Relaxed point defects in SiAl4C4 (P63cm)

Each is one defect in a periodic cell, named by the atoms that it adds and removes. Nearby atoms may have rearranged, and its site needn't be the most stable one. Unless it was free, the lattice is the bulk crystal's, which may come from another functional.

One C vacancy (Al72C71Si18, charge +2), loosely relaxed in r2SCAN:
161
Lattice="8.5118 4.9143 0 0 9.8286 0 0 0 21.6354" pbc="T T T"
Al 2.845 1.657 0.05
Al 0.01 3.295 0.049
Al 5.657 3.283 0.044
Al 0.012 6.542 0.044
Si 2.839 4.92 0.089
Al 5.657 6.561 0.051
Al 2.85 8.183 0.051
Si 5.676 9.834 0.102
Al 7.607 13.177 1.94
Al 1.894 3.284 1.963
C 2.837 4.915 2.024
Al 4.725 4.921 1.963
Al 7.605 6.485 1.958
Al 1.897 6.554 1.962
Al 4.729 8.194 1.985
Al 1.811 9.83 1.969
C 5.674 9.829 2.025
Al 7.564 9.834 1.976
Al 4.733 11.468 1.973
C 2.803 1.622 2.145
C 0.001 3.24 2.144
C 5.707 3.3 2.144
C 5.705 6.538 2.144
C 0.003 6.592 2.144
C 2.808 8.21 2.145
Si 2.839 1.656 4.046
Si 0.011 3.288 4.044
Si 5.67 3.294 4.047
Si 5.672 6.55 4.043
Si 0.015 6.557 4.047
Si 2.835 8.188 4.044
Al 2.837 4.918 4.076
Al 5.675 9.834 4.064
Al 8.508 4.916 4.368
C 1.842 3.194 4.573
C 4.838 4.924 4.574
C 1.841 6.656 4.575
C 7.517 6.652 4.563
C 4.679 8.107 4.56
C 1.994 9.837 4.561
C 7.677 9.839 4.561
C 4.677 11.574 4.561
C 7.518 13.024 4.573
Al 1.885 3.267 6.523
Al 4.743 4.917 6.523
Al 1.885 6.568 6.524
Al 7.545 6.59 6.545
Al 4.72 8.177 6.516
Al 1.933 9.83 6.544
Al 7.586 9.832 6.518
Al 4.72 11.488 6.518
Al 7.546 13.071 6.549
C 0 0 7.452
C 2.836 4.914 7.476
C 5.675 6.557 7.516
C 2.839 8.194 7.516
C 8.508 8.192 7.516
C 5.674 9.829 7.468
C 2.839 11.464 7.516
C 8.509 11.466 7.519
C 5.675 13.102 7.52
Al 0.94 1.628 8.516
Al 3.775 3.288 8.518
Al 0.959 4.913 8.518
Al 6.629 4.913 8.517
Al 3.775 6.539 8.516
Al 0.94 8.198 8.517
Al 6.606 8.211 8.522
Al 3.806 9.827 8.522
Al 6.607 11.444 8.523
C 0.899 1.552 10.44
C 3.733 3.345 10.442
C 1.032 4.904 10.443
C 6.708 4.904 10.44
C 3.736 6.468 10.441
C 0.896 8.26 10.44
C 6.569 8.261 10.445
C 3.871 9.818 10.445
C 6.573 11.38 10.446
Si 2.836 4.91 10.909
Al 5.672 6.548 10.866
Al 2.836 8.186 10.866
Al 8.509 8.185 10.866
Si 5.673 9.824 10.915
Al 2.835 11.462 10.866
Al 8.509 11.462 10.866
Al 5.674 13.099 10.866
Si 8.51 14.739 10.909
C 0 0.001 12.839
Al 0.946 1.639 12.786
Al 3.783 3.272 12.78
Al 0.942 4.912 12.78
C 2.837 4.916 12.84
Al 6.617 4.912 12.783
Al 3.783 6.552 12.784
Al 0.946 8.186 12.783
Al 6.62 8.186 12.784
Al 3.78 9.827 12.786
C 5.675 9.83 12.841
Al 6.621 11.467 12.788
C 2.837 1.64 12.968
C 0 3.277 12.968
C 5.674 3.278 12.968
C 0.001 6.554 12.968
C 5.675 6.553 12.967
C 2.837 8.191 12.967
Al 2.836 4.911 14.884
Si 0 6.545 14.863
Si 5.674 6.546 14.862
Si 2.833 8.185 14.863
Si 8.506 8.186 14.863
Al 5.673 9.826 14.879
Si 2.838 11.46 14.863
Si 5.669 13.1 14.863
Al 8.51 14.739 14.883
C 0.994 1.72 15.402
C 3.835 3.172 15.405
C 0.834 4.905 15.405
C 6.51 4.906 15.403
C 3.833 6.635 15.402
C 0.997 8.088 15.403
C 6.67 8.088 15.397
C 3.673 9.82 15.396
C 6.669 11.548 15.396
Al 0.956 1.658 17.335
Al 3.792 3.259 17.338
Al 0.927 4.914 17.338
Al 6.595 4.914 17.336
Al 3.791 6.567 17.334
Al 0.958 8.167 17.336
Al 6.624 8.182 17.327
Al 3.774 9.828 17.327
Al 6.624 11.474 17.326
C -0.001 0 18.348
C 2.837 4.916 18.32
C 5.675 9.83 18.32
C 5.678 6.555 18.377
C 2.837 8.195 18.376
C 8.507 8.187 18.378
C 2.836 11.461 18.377
C 8.508 11.47 18.378
C 5.679 13.103 18.378
Al 1.903 3.297 19.332
Al 4.708 4.919 19.332
Al 1.905 6.537 19.332
Al 7.561 6.563 19.307
Al 4.739 8.211 19.33
Al 1.902 9.83 19.306
Al 7.546 9.833 19.332
Al 4.74 11.451 19.333
Al 7.562 13.1 19.306
C 1.938 3.362 21.271
C 4.641 4.927 21.27
C 1.943 6.485 21.27
C 7.615 6.48 21.289
C 4.777 8.279 21.272
C 1.801 9.837 21.286
C 7.478 9.84 21.274
C 4.778 11.397 21.275
C 7.615 13.194 21.287
Si 0.004 0.007 21.416

One C vacancy (Al72C71Si18, charge -2), loosely relaxed in r2SCAN:
161
Lattice="8.5118 4.9143 0 0 9.8286 0 0 0 21.6354" pbc="T T T"
Si 0.001 0.007 0.122
Si 2.837 4.916 0.095
Al 5.702 6.555 0.058
Al 2.822 8.218 0.058
Al 8.505 8.175 0.064
Si 5.676 9.839 0.091
Al 2.827 11.453 0.066
Al 8.498 11.498 0.064
Al 5.704 13.108 0.065
Al 4.728 8.192 1.942
C 0.001 0.004 2.039
Al 1.892 3.278 1.978
C 2.836 4.912 2.033
Al 4.726 4.915 1.952
Al 1.892 6.551 1.95
C 5.674 9.828 2.022
Al 7.57 9.834 1.961
Al 4.729 11.473 1.976
C 2.84 1.644 2.148
C 0.004 3.284 2.146
C 5.666 3.28 2.147
C 0.007 6.547 2.146
C 5.661 6.55 2.141
Al 7.563 6.558 2.125
C 2.84 8.178 2.142
Al 1.893 9.829 2.128
Al 7.569 13.111 2.147
Si 5.652 6.566 4.04
Si 2.855 8.177 4.042
Si 2.856 1.657 4.055
Si 0 3.308 4.051
Si 5.659 3.284 4.054
Al 2.838 4.918 4.102
Si 0.012 6.543 4.052
Al 5.676 9.827 4.075
Al 0.005 0.018 4.157
C 7.491 6.695 4.506
C 2.042 9.836 4.512
C 7.505 13.002 4.504
C 1.839 3.193 4.592
C 4.841 4.926 4.6
C 1.84 6.657 4.601
C 4.679 8.11 4.58
C 7.674 9.843 4.579
C 4.682 11.569 4.575
Al 7.751 13.367 6.441
Al 7.47 6.438 6.475
Al 4.715 8.166 6.535
Al 1.816 9.655 6.477
Al 7.582 9.838 6.529
Al 4.732 11.477 6.523
Al 1.841 3.195 6.552
Al 4.784 4.912 6.56
Al 1.86 6.593 6.562
C 2.83 4.895 7.501
C 5.605 6.594 7.543
C 2.909 8.145 7.54
C 8.494 8.166 7.515
C 5.679 9.84 7.475
C 2.805 11.431 7.512
C 5.673 3.289 7.569
C 0.015 6.533 7.569
Al 0.822 1.455 8.545
Al 3.755 3.3 8.515
Al 0.972 4.897 8.51
Al 6.705 5.012 8.509
Al 3.778 6.541 8.5
Al 6.616 8.182 8.474
Al 0.982 8.284 8.515
Al 3.772 9.815 8.472
Al 6.655 11.516 8.467
C 3.736 6.463 10.449
C 6.57 8.261 10.427
C 3.871 9.817 10.425
C 6.579 11.388 10.426
C 0.903 1.562 10.498
C 3.727 3.344 10.455
C 1.036 4.895 10.453
C 6.692 4.911 10.476
C 0.912 8.245 10.483
Al 5.669 3.273 10.824
Al 0.004 6.54 10.829
Al 8.506 8.187 10.841
Al 2.838 11.457 10.837
Si 2.835 4.912 10.908
Al 5.665 6.557 10.851
Al 2.849 8.181 10.852
Si 5.675 9.829 10.876
Si 8.508 14.731 10.892
Al 0.945 1.635 12.715
Al 3.785 3.267 12.745
Al 6.614 4.913 12.722
Al 0.95 8.18 12.72
Al 6.624 11.473 12.735
Al 0.94 4.909 12.757
C 2.838 4.913 12.841
Al 3.785 6.552 12.776
Al 6.622 8.189 12.757
Al 3.781 9.829 12.759
C 5.677 9.834 12.825
C 8.511 14.737 12.843
C 2.837 1.638 12.966
C 5.674 3.277 12.962
C 0 6.55 12.964
C 5.677 6.558 12.968
C 2.842 8.193 12.968
C 8.511 8.189 12.967
Al 2.837 4.907 14.878
Si 0.001 6.547 14.854
Si 5.679 6.544 14.858
Si 2.831 8.187 14.858
Si 8.511 8.181 14.856
Al 0 9.823 14.867
Al 5.676 9.831 14.874
Si 2.834 11.461 14.855
Si 5.671 13.101 14.853
C 0.996 1.72 15.401
C 3.835 3.173 15.4
C 0.837 4.905 15.398
C 6.509 4.906 15.4
C 3.832 6.633 15.396
C 1 8.085 15.402
C 6.672 8.09 15.401
C 3.674 9.821 15.4
C 6.671 11.55 15.402
Al 0.955 1.653 17.332
Al 3.793 3.258 17.337
Al 0.927 4.914 17.336
Al 6.6 4.913 17.333
Al 3.792 6.566 17.335
Al 0.956 8.171 17.334
Al 6.629 8.176 17.34
Al 3.766 9.828 17.339
Al 6.628 11.481 17.34
C 0.001 0.001 18.288
C 2.838 4.915 18.311
C 5.675 9.829 18.313
C 2.838 1.64 18.353
C 0.001 3.279 18.353
C 5.672 3.277 18.354
C 0.002 6.55 18.354
C 5.671 6.554 18.354
C 2.84 8.188 18.354
Al 1.899 3.289 19.339
Al 4.717 4.916 19.341
Al 1.899 6.542 19.341
Al 7.58 6.535 19.327
Al 4.735 8.203 19.342
Al 1.869 9.833 19.328
Al 7.556 9.832 19.342
Al 4.735 11.46 19.34
Al 7.579 13.129 19.327
C 7.621 6.478 21.243
C 1.794 9.842 21.244
C 7.618 13.201 21.242
C 1.937 3.358 21.268
C 4.645 4.924 21.271
C 1.938 6.486 21.271
C 4.774 8.275 21.273
C 7.481 9.841 21.271
C 4.777 11.401 21.268

One C vacancy (Al72C71Si18, charge +1, atomic moments summing to 0.3 μB), relaxed in r2SCAN:
161
Lattice="8.5118 4.9143 0 0 9.8286 0 0 0 21.6354" pbc="T T T"
Al 2.843 1.646 0.048
Al 0 3.289 0.049
Al 5.668 3.281 0.043
Al 0.002 6.551 0.043
Si 2.839 4.922 0.088
Al 5.671 6.567 0.051
Al 2.848 8.198 0.051
Si 5.676 9.834 0.105
Al 7.635 6.436 1.941
Al 1.753 9.831 1.946
Al 7.636 13.229 1.918
Al 1.892 3.281 1.962
C 2.837 4.917 2.024
Al 4.731 4.922 1.961
Al 1.893 6.56 1.96
Al 4.727 8.19 1.999
C 5.674 9.83 2.026
Al 7.57 9.835 1.987
Al 4.73 11.474 1.982
C 2.793 1.612 2.147
C 5.723 3.305 2.147
C 5.721 6.534 2.147
C 8.509 8.14 2.147
C 2.796 8.223 2.147
C 8.51 11.524 2.147
Si 2.833 1.646 4.05
Si 0.004 3.277 4.049
Si 5.686 6.553 4.047
Si 2.827 8.202 4.048
Si 5.683 3.294 4.051
Al 2.839 4.921 4.076
Si 0.007 6.573 4.05
Al 5.677 9.836 4.065
Al 0.001 0.007 4.274
C 1.842 3.196 4.578
C 4.843 4.926 4.578
C 1.839 6.66 4.579
C 7.51 6.666 4.604
C 4.678 8.108 4.556
C 2.012 9.84 4.602
C 7.682 9.841 4.558
C 4.676 11.576 4.559
C 7.513 13.019 4.608
Al 1.884 3.265 6.525
Al 4.746 4.917 6.524
Al 1.883 6.569 6.525
Al 4.718 8.174 6.512
Al 7.59 9.832 6.514
Al 4.718 11.489 6.515
Al 7.549 6.584 6.556
Al 1.925 9.83 6.555
Al 7.551 13.08 6.557
C 0 0 7.487
C 2.839 1.64 7.533
C 0 3.28 7.533
C 5.671 3.276 7.536
C 2.837 4.914 7.484
C 0.001 6.549 7.536
C 5.671 6.554 7.532
C 2.84 8.189 7.533
C 5.674 9.828 7.471
Al 0.94 1.628 8.522
Al 3.774 3.288 8.521
Al 0.96 4.912 8.52
Al 6.628 4.912 8.523
Al 3.775 6.538 8.519
Al 0.94 8.196 8.524
Al 6.606 8.21 8.519
Al 3.807 9.825 8.519
Al 6.607 11.443 8.519
C 0.898 1.552 10.448
C 3.733 3.344 10.448
C 1.033 4.903 10.448
C 6.707 4.902 10.448
C 3.736 6.466 10.447
C 0.896 8.258 10.449
C 6.569 8.26 10.445
C 3.871 9.817 10.445
C 6.572 11.379 10.446
Si 2.836 4.909 10.911
Al 5.672 6.547 10.866
Al 2.836 8.184 10.866
Al 8.509 8.184 10.865
Si 5.672 9.823 10.913
Al 2.835 11.46 10.865
Al 8.508 11.46 10.866
Al 5.673 13.097 10.866
Si 8.51 14.737 10.911
C 0 0 12.84
Al 0.946 1.637 12.786
Al 3.783 3.271 12.778
Al 0.942 4.911 12.779
C 2.837 4.915 12.84
Al 6.616 4.911 12.783
Al 3.783 6.552 12.784
Al 0.946 8.185 12.782
Al 6.621 8.185 12.783
Al 3.78 9.826 12.785
C 5.675 9.829 12.84
Al 6.621 11.466 12.789
C 2.838 1.638 12.966
C 0 3.276 12.966
C 5.674 3.276 12.966
C 0 6.552 12.966
C 5.675 6.553 12.966
C 2.837 8.191 12.966
Al 2.836 4.909 14.882
Si 0 6.544 14.861
Si 5.674 6.545 14.861
Si 2.833 8.184 14.861
Si 8.507 8.185 14.862
Al 5.673 9.824 14.88
Si 2.837 11.459 14.862
Si 5.669 13.099 14.861
Al 8.51 14.738 14.883
C 0.994 1.718 15.395
C 3.834 3.172 15.398
C 0.835 4.904 15.398
C 6.509 4.905 15.395
C 3.832 6.633 15.396
C 0.997 8.086 15.396
C 6.671 8.088 15.395
C 3.673 9.819 15.394
C 6.668 11.546 15.393
Al 0.957 1.658 17.331
Al 3.792 3.259 17.334
Al 0.927 4.914 17.334
Al 6.594 4.913 17.331
Al 3.79 6.566 17.333
Al 0.958 8.166 17.331
Al 6.625 8.18 17.329
Al 3.773 9.828 17.328
Al 6.624 11.473 17.327
C -0.001 -0.001 18.319
C 2.837 4.915 18.314
C 5.674 9.829 18.314
C 2.837 1.638 18.36
C 5.673 3.276 18.358
C 0 6.552 18.358
C 5.674 6.553 18.36
C 2.838 8.19 18.359
C 8.511 8.19 18.36
Al 1.901 3.295 19.331
Al 4.711 4.92 19.331
Al 1.904 6.54 19.331
Al 7.565 6.555 19.304
Al 4.737 8.207 19.333
Al 1.893 9.83 19.303
Al 7.55 9.832 19.333
Al 4.738 11.455 19.334
Al 7.566 13.106 19.302
C 1.937 3.362 21.269
C 4.643 4.929 21.268
C 1.942 6.489 21.268
C 7.61 6.492 21.257
C 4.776 8.28 21.273
C 1.814 9.84 21.254
C 7.478 9.841 21.273
C 4.778 11.399 21.273
C 7.607 13.181 21.254
Si 0.002 0.006 21.515

One C vacancy (Al72C71Si18, charge -3, atomic moments summing to 0.4 μB), loosely relaxed in r2SCAN:
161
Lattice="8.5118 4.9143 0 0 9.8286 0 0 0 21.6354" pbc="T T T"
Si 0.002 0.006 0.134
Si 2.838 4.919 0.105
Al 5.708 6.557 0.074
Al 2.821 8.224 0.074
Al 8.504 8.173 0.078
Si 5.677 9.839 0.103
Al 2.826 11.452 0.08
Al 8.497 11.504 0.077
Al 5.711 13.11 0.079
Al 1.894 3.282 1.998
C 2.838 4.916 2.043
Al 4.728 4.918 1.974
Al 1.893 6.554 1.973
Al 4.728 8.192 1.971
C 5.675 9.829 2.033
Al 7.57 9.834 1.986
Al 4.73 11.474 1.999
C 0.001 0.003 2.052
C 2.84 1.647 2.158
C 0.006 3.284 2.157
C 5.668 3.281 2.156
C 0.007 6.549 2.155
C 5.665 6.551 2.155
Al 7.568 6.555 2.179
C 2.84 8.182 2.155
Al 1.89 9.832 2.181
Al 7.571 13.114 2.204
Si 2.857 1.658 4.071
Si 0.003 3.307 4.068
Si 5.655 3.283 4.069
Al 2.84 4.922 4.124
Si 0.013 6.539 4.067
Si 5.655 6.567 4.063
Si 2.855 8.181 4.064
Al 5.676 9.83 4.096
Al 0.004 0.014 4.208
C 7.493 6.695 4.519
C 2.043 9.838 4.522
C 7.501 12.995 4.511
C 1.842 3.195 4.604
C 4.842 4.925 4.611
C 1.84 6.659 4.61
C 4.68 8.112 4.587
C 7.674 9.841 4.585
C 4.681 11.569 4.582
Al 7.562 6.4 6.506
Al 4.714 8.164 6.548
Al 1.748 9.734 6.508
Al 7.595 9.834 6.544
Al 4.721 11.491 6.54
Al 7.724 13.345 6.476
Al 1.851 3.207 6.573
Al 4.804 4.911 6.581
Al 1.85 6.617 6.581
C 2.833 4.906 7.506
C 5.616 6.588 7.543
C 2.899 8.155 7.541
C 8.501 8.21 7.533
C 5.677 9.835 7.47
C 2.855 11.466 7.53
C 5.631 3.265 7.561
C 0.012 6.504 7.558
Al 6.646 11.509 8.446
Al 0.836 1.458 8.49
Al 3.764 3.288 8.499
Al 0.961 4.903 8.496
Al 6.764 4.95 8.475
Al 3.778 6.543 8.488
Al 6.628 8.166 8.452
Al 0.905 8.321 8.481
Al 3.756 9.821 8.45
C 3.728 3.344 10.45
C 1.036 4.898 10.448
C 3.734 6.461 10.444
C 6.571 8.256 10.416
C 3.868 9.816 10.415
C 6.576 11.384 10.415
C 0.903 1.56 10.472
C 6.694 4.905 10.462
C 0.906 8.245 10.466
Al 0.002 6.543 10.804
Al 5.668 6.547 10.814
Al 2.84 8.18 10.815
Al 8.51 8.183 10.811
Al 2.834 11.458 10.809
Al 5.67 13.101 10.8
Si 2.835 4.909 10.893
Si 5.673 9.824 10.855
Si 8.509 14.733 10.869
Al 0.946 1.636 12.694
Al 3.784 3.265 12.715
Al 0.937 4.908 12.721
Al 6.613 4.91 12.692
Al 3.785 6.552 12.737
Al 0.948 8.179 12.691
Al 6.622 8.184 12.717
Al 3.778 9.825 12.72
Al 6.623 11.47 12.707
C 2.837 4.912 12.832
C 5.676 9.83 12.811
C 8.511 14.739 12.829
C 5.676 6.554 12.956
C 2.84 8.191 12.956
C 8.509 8.189 12.957
C 2.838 11.464 12.956
C 8.51 11.464 12.955
C 5.674 13.102 12.954
Si 0 6.544 14.844
Si 5.677 6.543 14.846
Si 2.831 8.184 14.846
Si 8.507 8.181 14.846
Si 2.835 11.458 14.845
Si 5.669 13.098 14.844
Al 2.835 4.906 14.865
Al 5.675 9.826 14.859
Al 8.51 14.737 14.854
C 0.995 1.719 15.396
C 3.834 3.171 15.398
C 0.835 4.903 15.397
C 6.506 4.904 15.396
C 3.832 6.631 15.395
C 0.999 8.083 15.398
C 6.671 8.087 15.4
C 3.673 9.818 15.399
C 6.669 11.546 15.4
Al 0.955 1.654 17.328
Al 3.793 3.258 17.335
Al 0.926 4.913 17.335
Al 6.598 4.914 17.329
Al 3.791 6.565 17.334
Al 0.957 8.17 17.33
Al 6.628 8.176 17.339
Al 3.767 9.828 17.338
Al 6.627 11.478 17.338
C 0.001 0.001 18.284
C 2.838 4.915 18.314
C 5.675 9.829 18.317
C 2.838 1.64 18.354
C 0.002 3.279 18.355
C 5.671 3.277 18.354
C 0.002 6.549 18.354
C 5.671 6.553 18.355
C 2.84 8.188 18.355
Al 1.899 3.289 19.345
Al 4.718 4.916 19.348
Al 1.898 6.544 19.347
Al 7.581 6.534 19.33
Al 4.735 8.202 19.349
Al 1.867 9.833 19.33
Al 7.558 9.832 19.348
Al 4.735 11.462 19.347
Al 7.579 13.13 19.326
C 7.623 6.477 21.243
C 1.794 9.844 21.244
C 7.62 13.204 21.237
C 1.937 3.36 21.275
C 4.646 4.926 21.278
C 1.939 6.489 21.278
C 4.775 8.276 21.28
C 7.482 9.843 21.279
C 4.778 11.403 21.277

One Al vacancy (Al71C72Si18, charge -3), loosely relaxed in r2SCAN:
161
Lattice="8.5118 4.9143 0 0 9.8286 0 0 0 21.6354" pbc="T T T"
Al 0.004 3.278 0.072
Si 2.836 4.919 0.106
Al 0.001 6.56 0.072
Al 5.685 6.563 0.069
Al 2.818 8.231 0.089
Si 0.041 9.832 0.112
Si 5.677 9.833 0.108
Al 2.817 11.437 0.088
Al 5.687 13.106 0.068
Al 1.899 3.275 2.023
C 2.839 4.914 2.038
Al 4.733 4.918 2.007
Al 7.579 6.54 2.029
Al 1.899 6.559 2.016
Al 4.727 8.187 2.016
C 0.015 9.827 2.016
C 5.673 9.828 2.04
Al 7.569 9.83 2.046
Al 4.728 11.476 2.008
Al 7.578 13.12 2.034
C 2.85 1.655 2.136
C 2.848 8.173 2.135
C 0.003 3.272 2.166
C 0.003 6.554 2.166
C 5.683 6.55 2.167
C 5.682 13.107 2.167
Al 1.906 9.832 2.294
Si 0.006 3.277 4.076
Si 5.677 3.284 4.076
Al 2.835 4.919 4.109
Si 0.013 6.562 4.076
Si 5.683 6.559 4.076
Si 2.83 8.219 4.086
Al 5.66 9.833 4.113
Si 2.838 11.452 4.086
Al 0.035 9.831 4.169
C 2 9.84 4.386
C 1.847 3.197 4.595
C 4.839 4.924 4.598
C 1.847 6.652 4.597
C 7.515 6.654 4.602
C 4.679 8.102 4.597
C 7.672 9.838 4.566
C 4.681 11.576 4.602
C 7.516 13.023 4.602
Al 7.582 9.831 6.513
Al 1.917 3.201 6.556
Al 4.743 4.917 6.552
Al 7.574 6.515 6.564
Al 1.917 6.632 6.559
Al 4.642 8.176 6.56
Al 4.643 11.49 6.561
Al 7.573 13.148 6.561
C 5.663 3.284 7.549
C 2.842 4.915 7.498
C 8.504 8.196 7.523
C 5.669 9.829 7.472
C 8.504 11.463 7.521
C 8.361 4.919 7.594
C 5.662 6.547 7.553
C 2.898 1.759 7.662
C 2.903 8.071 7.661
Al 1.001 1.497 8.398
Al 0.993 8.319 8.406
Al 3.652 9.828 8.41
Al 3.78 3.313 8.544
Al 0.966 4.91 8.469
Al 6.61 4.914 8.542
Al 3.782 6.515 8.542
Al 6.598 8.2 8.471
Al 6.597 11.453 8.47
C 0.9 1.542 10.395
C 1.038 4.904 10.424
C 0.895 8.267 10.4
C 6.568 8.259 10.422
C 3.861 9.819 10.402
C 6.57 11.383 10.422
C 3.743 3.36 10.487
C 6.691 4.904 10.486
C 3.746 6.454 10.487
Al 2.833 1.637 10.787
Al 0.005 3.259 10.783
Al 0.001 6.557 10.786
Al 5.674 6.551 10.844
Al 2.833 8.183 10.787
Al 5.675 13.096 10.846
Si 2.834 4.911 10.91
Si 0 9.824 10.868
Si 5.66 9.825 10.856
Al 0.95 1.637 12.713
Al 3.782 3.27 12.716
Al 0.932 4.911 12.72
Al 6.614 4.913 12.712
Al 3.782 6.554 12.718
Al 0.949 8.186 12.707
Al 6.623 8.19 12.718
Al 3.77 9.827 12.694
Al 6.622 11.464 12.726
C 0.002 0.001 12.819
C 2.827 4.916 12.841
C 5.668 9.83 12.809
C 2.837 1.638 12.946
C -0.001 3.274 12.94
C 0 6.556 12.941
C 2.836 8.193 12.946
C 5.676 6.558 12.959
C 5.676 13.102 12.96
Si 0.001 6.547 14.84
Si 5.674 6.547 14.845
Si 2.834 8.186 14.838
Si 8.507 8.183 14.84
Si 2.839 11.46 14.839
Si 5.669 13.099 14.845
Al 2.833 4.911 14.864
Al 5.666 9.825 14.857
Al 8.509 14.739 14.857
C 0.995 1.72 15.386
C 3.835 3.174 15.393
C 0.831 4.905 15.392
C 6.507 4.906 15.391
C 3.832 6.634 15.39
C 0.997 8.087 15.387
C 6.672 8.09 15.392
C 3.671 9.82 15.39
C 6.669 11.546 15.389
Al 0.951 1.658 17.324
Al 3.792 3.257 17.332
Al 0.926 4.913 17.334
Al 6.601 4.913 17.33
Al 3.791 6.567 17.329
Al 0.952 8.166 17.325
Al 6.629 8.172 17.336
Al 3.77 9.827 17.327
Al 6.628 11.48 17.333
C 2.841 1.643 18.331
C 0.001 3.276 18.346
C 5.674 3.277 18.35
C 2.839 4.915 18.3
C 8.504 4.915 18.277
C 0 6.552 18.346
C 5.674 6.552 18.35
C 2.841 8.185 18.33
C 5.675 9.829 18.299
Al 1.903 3.286 19.34
Al 4.715 4.918 19.34
Al 1.903 6.546 19.34
Al 7.58 6.536 19.339
Al 4.731 8.206 19.341
Al 1.875 9.831 19.295
Al 7.553 9.831 19.341
Al 4.732 11.456 19.341
Al 7.579 13.124 19.337
C 1.801 9.84 21.186
C 1.94 3.36 21.263
C 4.645 4.926 21.271
C 1.942 6.485 21.264
C 7.622 6.481 21.263
C 4.775 8.279 21.265
C 7.48 9.839 21.269
C 4.778 11.396 21.267
C 7.619 13.193 21.262

One Si vacancy (Al72C72Si17, charge -4), relaxed in r2SCAN:
161
Lattice="8.5118 4.9143 0 0 9.8286 0 0 0 21.6354" pbc="T T T"
Al 0.002 3.285 0.046
Al 2.793 1.735 0.124
Al 5.677 3.282 0.078
Si 2.793 4.854 0.13
Si 8.476 4.996 0.13
Al 5.774 6.551 0.124
Al 2.841 8.198 0.077
Si 5.76 9.827 0.13
Al 8.46 11.396 0.126
C -0.001 3.28 1.929
C 2.8 4.87 2.049
Al 4.706 4.921 1.98
C 8.488 4.974 2.049
Al 1.882 6.539 1.969
Al 4.752 8.193 1.969
C 5.734 9.819 2.047
Al 1.881 9.853 1.965
Al 4.738 11.447 1.975
Al 7.582 13.13 1.987
C 2.839 1.652 2.181
C 5.674 3.276 2.165
C 5.684 6.543 2.184
C 2.837 8.193 2.168
C 8.5 11.467 2.185
Al 1.736 3.262 2.532
Al 7.626 6.705 2.53
Al 7.664 9.711 2.532
Si 5.673 3.281 4.053
Al 2.851 4.931 4.111
Si 5.638 6.501 4.087
Si 2.838 8.2 4.058
Al 0.008 9.824 4.113
Al 5.66 9.838 4.109
Si 2.911 11.468 4.085
Si 8.484 11.539 4.087
C 2.08 3.191 4.571
C 4.789 4.903 4.59
C 7.4 6.468 4.573
C 1.833 6.681 4.611
C 4.665 8.091 4.608
C 2.026 9.835 4.611
C 7.556 10.047 4.57
C 4.72 11.536 4.59
C 7.526 13.08 4.589
Al 1.847 3.265 6.407
Al 7.57 6.599 6.412
Al 7.609 9.792 6.404
Al 4.734 4.908 6.503
Al 1.876 6.571 6.525
Al 4.724 8.169 6.523
Al 1.916 9.833 6.526
Al 4.731 11.474 6.502
Al 7.562 13.099 6.501
C 0.001 3.274 7.543
C 2.829 4.925 7.517
C 0.014 9.827 7.519
C 5.669 9.815 7.516
C 0.01 6.557 7.563
C 5.666 6.555 7.564
C 2.838 8.19 7.577
C 2.842 11.457 7.563
C 5.676 13.104 7.55
Al 0.932 1.628 8.481
Al 3.749 3.284 8.476
Al 0.958 4.901 8.481
Al 6.647 4.931 8.477
Al 3.771 6.533 8.502
Al 0.937 8.204 8.505
Al 6.621 8.2 8.482
Al 3.803 9.822 8.504
Al 6.627 11.425 8.473
C 0.898 1.552 10.433
C 3.731 3.344 10.429
C 1.032 4.899 10.433
C 6.71 4.903 10.429
C 3.736 6.464 10.446
C 0.896 8.257 10.448
C 6.573 8.257 10.434
C 3.871 9.815 10.448
C 6.575 11.375 10.427
Al -0.001 3.268 10.841
Al 5.676 6.548 10.831
Al 2.836 8.182 10.836
Al 2.831 11.46 10.832
Al 8.511 11.455 10.832
Al 5.674 13.096 10.814
Si 2.832 4.906 10.889
Si 0 9.827 10.889
Si 5.677 9.819 10.889
Al 3.786 3.269 12.744
Al 6.616 4.908 12.743
Al 3.783 6.55 12.748
Al 0.947 8.184 12.742
Al 3.781 9.823 12.743
Al 0.948 1.635 12.778
Al 0.943 4.911 12.772
C 2.839 4.911 12.821
Al 6.62 8.183 12.77
C 5.676 9.829 12.822
Al 6.621 11.465 12.75
C 8.51 14.741 12.822
C 0 3.275 12.943
C 5.674 6.547 12.941
C 2.838 8.189 12.94
C 2.843 11.466 12.942
C 8.51 11.468 12.942
C 5.675 13.103 12.939
Si 0.002 6.549 14.842
Si 5.67 6.541 14.841
Si 2.833 8.184 14.838
Si 8.507 8.183 14.842
Si 2.843 11.454 14.842
Si 5.67 13.098 14.842
Al 2.843 4.911 14.872
Al 5.668 9.827 14.873
Al 8.509 14.728 14.872
C 0.996 1.712 15.349
C 3.838 3.17 15.379
C 0.84 4.907 15.351
C 6.506 4.902 15.378
C 3.831 6.636 15.369
C 1.002 8.084 15.372
C 6.666 8.087 15.352
C 3.669 9.814 15.372
C 6.669 11.55 15.377
Al 0.965 1.633 17.3
Al 3.811 3.255 17.339
Al 0.936 4.929 17.302
Al 6.591 4.895 17.339
Al 3.789 6.571 17.332
Al 0.961 8.17 17.335
Al 6.608 8.172 17.302
Al 3.759 9.821 17.335
Al 6.618 11.496 17.337
C 0 3.276 18.224
C 2.843 4.933 18.237
C 0.013 9.814 18.237
C 5.656 9.827 18.236
C 5.675 3.276 18.338
C 0.01 6.56 18.292
C 5.661 6.558 18.291
C 2.838 8.19 18.339
C 2.84 11.454 18.291
Al 1.893 3.293 19.254
Al 7.578 6.544 19.254
Al 7.554 9.825 19.255
Al 4.705 4.931 19.375
Al 1.889 6.53 19.369
Al 4.753 8.2 19.369
Al 1.871 9.847 19.369
Al 4.729 11.441 19.377
Al 7.591 13.116 19.375
C 1.948 3.374 21.106
C 7.619 6.473 21.108
C 7.466 9.849 21.107
C 4.635 4.938 21.298
C 1.927 6.476 21.293
C 4.793 8.269 21.293
C 1.803 9.861 21.293
C 4.773 11.39 21.297
C 7.625 13.193 21.298
